Relaxed structures: La3CoGa3Sn2

Films of La3CoGa3Sn2 with (10-10) faces were cut to different thicknesses. Each has the bulk's composition, and bare surfaces. Indices refer to the conventional cell of the ordered crystal (P-62m). The in-plane lattice was held at the bulk's, and all atoms relaxed.

La3CoGa3Sn2 (P-62m), relaxed in PBEsol (VASP):
{"group": "P-62m", "cell": {"a": 7.391, "c": 4.445}, "sites": [["Co", "1a", 0, 0, 0], ["Ga", "3g", 0, 0.2139, 0.5], ["La", "3f", 0, 0.6254, 0], ["Sn", "2d", "1/3", "2/3", 0.5]]}

The (10-10) surface of La3CoGa3Sn2 (P-62m), 6.4 Å film, relaxed in r2SCAN (VASP):
9
Lattice="7.5071 0 0 0 4.4883 0 0 0 17.7958" pbc="T T F"
La 2.543 0 6.536
Sn 0.09 2.244 6.602
Ga 4.509 2.244 7.64
Co 3.411 0 8.898
La 6.705 0 8.898
Ga 1.875 2.244 8.898
Ga 4.509 2.244 10.156
Sn 0.09 2.244 11.194
La 2.543 0 11.26

The (10-10) surface of La3CoGa3Sn2 (P-62m), 6.4 Å film, relaxed in PBEsol (VASP):
9
Lattice="7.3915 0 0 0 4.4453 0 0 0 17.7958" pbc="T T F"
La 2.505 0 6.55
Sn 0.06 2.223 6.618
Ga 4.46 2.223 7.636
Co 3.346 0 8.898
La 6.617 0 8.898
Ga 1.856 2.223 8.898
Ga 4.46 2.223 10.16
La 2.505 0 11.246
Sn 0.06 2.223 11.178

The (10-10) surface of La3CoGa3Sn2 (P-62m), 12.8 Å film, relaxed in r2SCAN (VASP):
18
Lattice="7.5071 0 0 0 4.4883 0 0 0 24.1971" pbc="T T F"
La 2.51 0 6.556
Sn 0.221 2.244 6.655
Ga 4.342 2.244 7.847
La 6.562 0 8.752
Ga 1.937 2.244 8.864
Co 3.674 0 9.161
Ga 4.629 2.244 10.41
Sn 0.021 2.244 10.98
La 2.381 0 11.315
La 6.134 0 12.882
Sn 3.774 2.244 13.217
Ga 0.875 2.244 13.787
Co 7.427 0 15.036
Ga 5.69 2.244 15.333
La 2.808 0 15.445
Ga 0.588 2.244 16.35
Sn 3.975 2.244 17.542
La 6.263 0 17.641

The (10-10) surface of La3CoGa3Sn2 (P-62m), 12.8 Å film, relaxed in PBEsol (VASP):
18
Lattice="7.3915 0 0 0 4.4453 0 0 0 24.1971" pbc="T T F"
La 2.451 0 6.641
Sn 0.131 2.223 6.735
Ga 4.391 2.223 7.787
La 6.489 0 8.851
Ga 1.965 2.223 8.914
Co 3.575 0 9.141
Ga 4.524 2.223 10.388
Sn 0.02 2.223 11.016
La 2.325 0 11.347
La 6.021 0 12.85
Sn 3.716 2.223 13.181
Ga 0.828 2.223 13.809
Co 7.271 0 15.056
La 2.793 0 15.346
Ga 5.661 2.223 15.283
Ga 0.695 2.223 16.41
Sn 3.827 2.223 17.463
La 6.147 0 17.556

The (10-10) surface of La3CoGa3Sn2 (P-62m), 19.2 Å film, relaxed in r2SCAN (VASP):
27
Lattice="7.5071 0 0 0 4.4883 0 0 0 30.5983" pbc="T T F"
La 2.514 0 6.511
Sn 0.22 2.244 6.61
Ga 4.339 2.244 7.789
La 6.558 0 8.703
Ga 1.925 2.244 8.833
Co 3.69 0 9.136
Ga 4.621 2.244 10.351
Sn 0.001 2.244 10.959
La 2.359 0 11.26
La 6.12 0 12.85
Sn 3.78 2.244 13.174
Ga 0.789 2.244 13.924
Co 0.009 0 15.299
La 2.796 0 15.299
Ga 5.939 2.244 15.299
Ga 0.789 2.244 16.675
Sn 3.78 2.244 17.424
La 6.12 0 17.748
La 2.359 0 19.338
Sn 0.001 2.244 19.639
Ga 4.621 2.244 20.247
Co 3.69 0 21.462
Ga 1.925 2.244 21.765
La 6.558 0 21.896
Ga 4.339 2.244 22.809
Sn 0.22 2.244 23.988
La 2.514 0 24.087

The (10-10) surface of La3CoGa3Sn2 (P-62m), 19.2 Å film, relaxed in PBEsol (VASP):
27
Lattice="7.3915 0 0 0 4.4453 0 0 0 30.5983" pbc="T T F"
La 2.46 0 6.638
Sn 0.14 2.223 6.718
Ga 4.38 2.223 7.789
La 6.486 0 8.838
Ga 1.945 2.223 8.926
Co 3.598 0 9.164
Ga 4.521 2.223 10.385
Sn 7.388 2.223 11.029
La 2.303 0 11.344
La 6.014 0 12.886
Sn 3.714 2.223 13.199
Ga 0.794 2.223 13.917
Co -0.001 0 15.299
La 2.76 0 15.299
Ga 5.846 2.223 15.299
Ga 0.794 2.223 16.682
Sn 3.714 2.223 17.399
La 6.014 0 17.713
La 2.303 0 19.255
Sn 7.388 2.223 19.569
Ga 4.521 2.223 20.213
Co 3.598 0 21.434
Ga 1.945 2.223 21.672
La 6.486 0 21.761
Ga 4.38 2.223 22.809
Sn 0.14 2.223 23.88
La 2.46 0 23.96
